Relaxed structures: amorphous Fe65B26Cr9

A learned potential made each cell by melting and quenching, and DFT then relaxed it at 0 K.

A cell of the glass, with its volume free (26 B, 9 Cr and 65 Fe atoms), relaxed in r2SCAN:
100
Lattice="10.0731 0 0 0 10.0731 0 0 0 10.0731" pbc="T T T"
Fe 8.726 3.762 0.136
B 0.665 5.097 0.165
Fe 0.541 7.635 0.169
B 3.098 0.14 0.311
Fe 7.72 1.497 0.358
Fe 5.09 0.172 0.593
Fe 2.364 3.975 0.633
B 4.977 6.505 0.783
Fe 3.233 7.947 0.786
B 3.495 5.704 1.046
Fe 0.153 1.866 1.113
Fe 6.952 5.476 1.246
Fe 8.766 9.491 1.257
Fe 9.321 5.866 1.433
Cr 6.226 8.098 1.381
Fe 1.262 9.692 1.357
Fe 4.817 4.136 1.58
B 0.431 4.167 1.6
B 6.804 0.045 1.748
B 7.051 3.287 1.734
Fe 3.066 1.937 1.811
Fe 1.724 6.208 1.827
B 8.171 7.447 1.92
Fe 5.492 1.825 2.177
Fe 3.448 9.69 2.471
Fe 4.243 6.921 2.714
Cr 8.788 3.691 2.786
Fe 0.097 7.84 2.756
B 2.351 7.923 2.875
Fe 7.664 1.446 2.959
Fe 1.277 2.951 2.976
B 1.746 0.918 3.064
Fe 3.193 4.71 3.157
Fe 9.77 0.568 3.372
B 4.383 3.056 3.382
Fe 7.954 8.87 3.376
Fe 5.589 9.785 3.439
Fe 8.036 6.248 3.54
Fe 6.346 4.231 3.648
Fe 0.464 5.298 3.625
Fe 6.016 7.533 4.26
Fe 1.537 9.264 4.267
Cr 3.382 1.49 4.353
B 10.052 3.359 4.48
B 4.624 5.989 4.518
Fe 5.844 2.006 4.634
Fe 2.473 6.439 4.69
Fe 3.794 8.556 4.816
Fe 1.042 1.653 5.043
Fe 1.868 4.05 5.121
Cr 10.043 7.212 5.08
Cr 7.375 0.038 5.286
Fe 8.548 2.135 5.286
Fe 8.679 4.71 5.252
B 4.848 0.291 5.434
Cr 4.361 4.044 5.38
Fe 7.959 7.72 5.725
Fe 6.534 5.752 5.764
Fe 9.716 9.674 5.964
B 4.308 1.805 6.23
B 0.339 3.308 6.279
Fe 6.71 3.487 6.319
Fe 2.548 0.141 6.471
Fe 4.42 6.768 6.547
Fe 5.69 8.846 6.646
Fe 1.929 7.699 6.731
Fe 0.597 5.429 6.76
Fe 6.073 1.152 6.964
Fe 2.534 2.521 6.975
B 8.461 5.857 6.99
B 5.201 4.949 7.183
Fe 2.985 4.984 7.176
Fe 0.335 1.537 7.321
B 3.693 8.626 7.262
B 7.981 9.137 7.281
Fe 8.842 3.569 7.616
B 0.913 9.59 7.574
Fe 8.204 1.122 7.732
Fe 9.75 7.78 7.666
Fe 4.839 3.065 7.844
Cr 7.099 7.271 7.884
Fe 4.158 0.333 8.327
B 6.965 2.702 8.28
Fe 6.898 4.898 8.459
Fe 0.909 3.695 8.646
B 2.982 3.609 8.753
Fe 9.387 5.764 8.875
Fe 4.675 7.868 8.937
Fe 2.208 8.891 8.906
B 5.888 1.502 9.036
Fe 2.064 6.201 9.009
B 9.579 2.037 9.148
Cr 6.758 9.507 9.062
Fe 9.678 9.861 9.159
Fe 1.756 1.33 9.288
Fe 4.578 5.156 9.272
B 6.187 6.648 9.672
Fe 4.01 2.25 9.854
Cr 8.202 7.514 9.871
Fe 6.158 3.276 10.038

A cell of the glass, with its volume free (26 B, 9 Cr and 65 Fe atoms), relaxed in r2SCAN:
100
Lattice="10.0668 0 0 0 10.0668 0 0 0 10.0668" pbc="T T T"
Fe 3.564 1.541 0.011
Fe 8.099 4.185 0.273
B 1.724 2.534 0.376
Fe 3.628 9.182 0.422
Fe 5.579 2.757 0.549
Fe 3.018 4.119 0.586
B 8.061 6.337 0.6
Fe 9.793 2.084 0.704
B 6.286 8.551 0.843
Fe 7.845 9.937 0.922
Fe 1.501 0.275 1.027
Fe 3.413 6.559 0.956
Cr 9.811 8.339 1.18
Fe 0.622 4.325 1.339
Fe 6.214 6.311 1.339
B 4.84 7.937 1.521
B 2.073 8.322 1.562
Cr 7.645 2.055 1.74
B 4.692 4.712 1.718
B 7.721 7.764 1.653
Fe 5.382 0.426 1.752
Fe 1.23 6.489 1.906
B 3.341 0.796 1.957
Fe 1.678 2.51 2.446
Fe 6.589 4.18 2.38
Fe 8.846 5.851 2.431
Fe 4.139 2.661 2.558
Fe 9.746 0.656 2.722
Fe 3.601 8.881 2.95
B 5.885 1.963 2.998
Fe 9.159 3.404 3.003
Fe 6.167 8.585 2.964
Cr 2.915 4.799 3.067
Fe 4.585 6.543 3.074
Fe 8.697 8.262 3.45
Fe 1.122 8.774 3.363
Fe 7.289 0.482 3.526
B 0.313 6.83 3.702
Fe 2.415 0.751 3.809
Fe 6.802 6.546 3.964
B 7.631 4.631 4.051
Fe 0.838 4.771 4.19
Fe 2.505 6.98 4.24
B 8.742 1.722 4.355
Fe 6.917 2.743 4.464
Fe 4.883 0.698 4.603
Cr 5.113 4.62 4.551
Fe 0.655 2.064 4.653
Fe 2.972 3.033 4.82
Fe 8.863 6.022 4.91
Fe 9.252 9.883 5.059
B 1.14 9.887 5.243
Cr 6.758 9.107 5.327
Fe 4.805 7.466 5.389
Fe 9.033 3.595 5.472
Fe 2.973 9.098 5.529
B 7.644 1.091 5.585
Cr 0.523 7.707 5.607
B 8.416 7.909 5.552
Fe 2.924 5.256 5.942
B 6.943 6.957 6.049
Cr 6.981 4.766 6.151
Fe 2.25 1.333 6.326
Fe 5.105 2.629 6.27
B 0.061 5.27 6.302
B 2.54 7.229 6.41
B 4.938 9.434 6.399
B 7.426 2.634 6.606
Fe 1.179 3.566 6.676
Cr 9.501 1.471 6.929
Fe 6.463 0.796 7.193
Fe 5.127 5.796 7.211
Fe 8.705 9.082 7.214
Fe 8.764 6.63 7.256
Fe 1.214 9.314 7.41
Fe 6.281 8.279 7.597
Fe 3.92 0.54 7.775
Fe 1.08 6.341 7.753
Fe 8.895 4.137 7.869
Fe 3.591 8.271 7.923
Cr 3.496 3.342 8.023
Fe 6.339 3.562 8.206
B 9.878 7.961 8.543
Fe 1.516 1.625 8.638
Fe 3.169 5.833 8.556
B 5.266 1.862 8.686
B 7.65 9.958 8.723
B 9.652 2.438 8.84
Fe 7.113 5.862 8.762
Fe 0.977 3.987 9.066
B 2.35 9.878 9.078
Fe 7.704 1.886 9.18
Fe 9.755 10.053 9.3
Fe 5.749 9.987 9.429
Fe 5.154 7.414 9.452
Fe 7.891 8.036 9.485
Fe 1.634 7.926 9.62
Fe 5.11 4.936 9.724
Fe 9.737 6.145 9.707
B 1.693 5.744 10.011

A cell of the glass, with its volume free (26 B, 9 Cr and 65 Fe atoms), relaxed in r2SCAN:
100
Lattice="10.0603 0 0 0 10.0603 0 0 0 10.0603" pbc="T T T"
Fe 5.541 0.45 0.101
Fe 2.586 6.025 0.212
Fe 3.795 8.549 0.191
B 6.421 5.959 0.265
Fe 9.794 0.089 0.368
B 8.629 3.484 0.447
Cr 6.222 8.228 0.609
Fe 0.75 2.269 0.877
Fe 8.457 5.633 0.941
Fe 8.839 8.013 0.936
B 7.634 9.787 1.086
Fe 4.875 2.541 1.306
Fe 6.756 4.13 1.359
B 1.694 4.344 1.402
B 3.606 4.431 1.438
Fe 4.561 6.337 1.416
Fe 8.195 1.733 1.508
Fe 0.675 6.212 1.605
Fe 1.532 0.113 2.074
Cr 2.581 7.872 2.175
B 0.431 8.25 2.219
Cr 3.938 0.39 2.266
Cr 9.629 3.923 2.349
Cr 6.619 6.621 2.387
B 7.361 8.555 2.451
Fe 2.577 2.777 2.565
Fe 9.106 9.739 2.652
Fe 6.458 0.388 2.751
B 7.865 5.064 2.967
Fe 4.814 8.412 2.992
Fe 4.936 4.389 3.12
Fe 2.524 5.325 3.24
Fe 8.876 7.112 3.334
Fe 0.256 1.625 3.411
Fe 7.148 3.055 3.453
B 0.296 5.433 3.532
B 1.048 7.004 3.465
B 8.196 1.275 3.603
Fe 4.881 2.027 3.723
B 4.826 6.511 3.682
B 2.911 9.267 3.864
Fe 0.826 8.889 4.32
Fe 2.483 1.13 4.399
Fe 6.555 8.246 4.48
Fe 0.973 3.759 4.709
Fe 2.92 7.388 4.67
Fe 8.765 4.603 4.764
Fe 6.727 5.852 4.801
Cr 8.39 9.531 4.852
Fe 3.297 3.33 4.966
Fe 4.55 9.907 5.091
Fe 6.665 1.167 5.172
Fe 8.925 2.265 5.239
Fe 4.404 5.385 5.327
Fe 0.23 6.395 5.311
B 8.362 7.296 5.324
Fe 5.963 3.515 5.573
B 4.615 1.889 5.766
B 0.096 10.011 6.004
Fe 4.812 7.615 6.135
Fe 0.969 1.738 6.202
Fe 2.268 5.511 6.175
B 1.532 7.52 6.268
Fe 2.296 9.379 6.287
B 6.277 9.575 6.384
B 2.017 3.45 6.664
Fe 8.388 5.806 6.809
Fe 9.514 8.281 6.828
Fe 7.08 7.847 6.881
Fe 8.372 0.636 7.025
Fe 7.782 3.087 7.092
Fe 3.232 1.248 7.211
Fe 10.053 4.107 7.154
Fe 6.059 5.362 7.24
Fe 4.08 3.534 7.26
Fe 5.792 1.368 7.445
B 4.048 5.654 7.549
Fe 2.914 7.426 7.905
Fe 0.685 6.626 7.975
Fe 4.87 9.273 8.047
B 5.958 3.403 8.111
Fe 0.719 10.028 8.119
Fe 2.298 4.727 8.306
Fe 1.421 2.425 8.44
B 2.736 9.413 8.44
B 9.204 5.543 8.639
Fe 5.154 6.969 8.834
Fe 9.182 2.171 8.884
Fe 7.537 4.53 8.998
Fe 7.83 7.094 8.95
B 9.597 8.359 9.012
Fe 7.761 9.597 8.99
B 4.708 2.404 9.112
Fe 6.84 2.339 9.642
Cr 4.867 4.596 9.554
Cr 0.34 4.484 9.835
B 9.922 6.667 9.837
Cr 2.896 0.903 9.902
Fe 2.852 3.313 10.028
Fe 1.377 8.336 10.021

A cell of the glass, with its volume free (26 B, 9 Cr and 65 Fe atoms), relaxed in r2SCAN:
100
Lattice="10.0766 0 0 0 10.0766 0 0 0 10.0766" pbc="T T T"
Fe 1.089 5.651 0.134
B 0.783 7.967 0.127
Fe 2.811 8.988 0.055
Fe 9.759 1.464 0.294
B 7.888 2.484 0.315
B 2.607 3.994 0.347
Fe 8.999 9.134 0.326
Fe 4.816 4.287 0.533
Fe 4.922 8.104 0.845
B 8.064 6.059 0.948
Fe 4.602 0.425 1.206
Fe 7.521 0.585 1.374
Fe 7.052 4.228 1.354
Fe 2.261 7.143 1.469
Fe 7.268 7.823 1.512
Cr 0.808 3.537 1.635
B 1.095 1.3 1.721
Fe 9.675 7.162 1.661
B 2.613 0.419 1.929
B 4.324 6.449 1.941
Cr 0.909 9.255 1.974
Fe 2.87 4.996 2.083
Cr 3.207 2.55 2.173
B 9.542 0.664 2.297
Fe 8.706 2.667 2.269
Fe 5.985 2.14 2.354
B 8.758 9.139 2.486
Fe 3.572 8.641 2.665
Fe 5.242 4.743 2.96
Fe 6.046 9.583 3.04
Fe 0.715 5.767 3.111
Fe 8.076 5.777 3.058
B 1.517 7.675 3.345
Fe 5.774 7.191 3.355
B 9.477 4.17 3.485
B 7.697 8.097 3.495
Fe 1.294 1.385 3.691
Cr 3.973 0.71 3.751
Fe 7.949 1.008 3.812
B 4.711 2.863 3.792
B 3.481 4.167 3.937
Fe 3.284 6.584 3.957
Fe 7.349 3.594 4.059
Fe 1.485 3.778 4.136
Fe 9.659 8.019 4.138
B 6.4 5.476 4.442
Fe 2.203 9.257 4.475
B 4.536 8.514 4.638
Fe 5.864 1.529 4.947
Fe 9.534 2.737 5.068
Fe 9.72 0.229 5.162
Fe 7.734 6.843 5.199
Fe 3.197 2.427 5.292
Fe 9.598 5.254 5.29
Fe 7.282 9.212 5.293
Fe 5.032 4.046 5.452
Fe 1.258 6.931 5.473
B 1.233 1.601 5.749
Fe 5.175 6.538 5.796
Fe 2.967 5.204 5.974
Fe 4.13 0.086 6.294
Fe 7.784 1.765 6.346
Fe 3.24 7.955 6.257
B 5.407 8.496 6.266
Cr 7.079 4.616 6.378
Fe 1.309 3.601 6.598
Fe 1.316 9.559 6.597
Fe 9.489 7.956 6.723
B 8.573 6.077 7.025
B 8.784 9.978 7.009
B 3.592 3.472 7.094
Cr 5.323 2.259 7.335
Fe 9.019 3.861 7.345
Fe 6.385 9.974 7.368
Fe 2.531 1.494 7.512
Fe 10.074 1.602 7.469
Fe 6.911 7.394 7.482
B 3.599 6.392 7.567
Fe 0.427 5.615 7.73
Fe 5.159 5.059 7.929
B 2.803 9.393 7.981
B 7.614 5.459 8.311
Fe 1.861 7.44 8.335
Fe 4.632 8.03 8.255
B 8.347 8.932 8.299
Cr 2.603 4.774 8.44
Fe 4.388 0.307 8.823
Fe 8.049 0.892 8.794
Fe 6.933 3.597 8.847
Fe 0.542 9.581 8.803
B 8.945 2.709 8.948
Fe 0.957 3.226 9.114
Cr 3.891 2.762 9.163
Fe 8.937 7.044 9.177
Cr 6.559 9.094 9.625
Fe 6.339 6.229 9.806
Fe 3.715 6.294 9.823
Fe 5.991 1.722 9.88
Fe 8.964 4.559 9.93
Fe 2.128 1.197 9.97
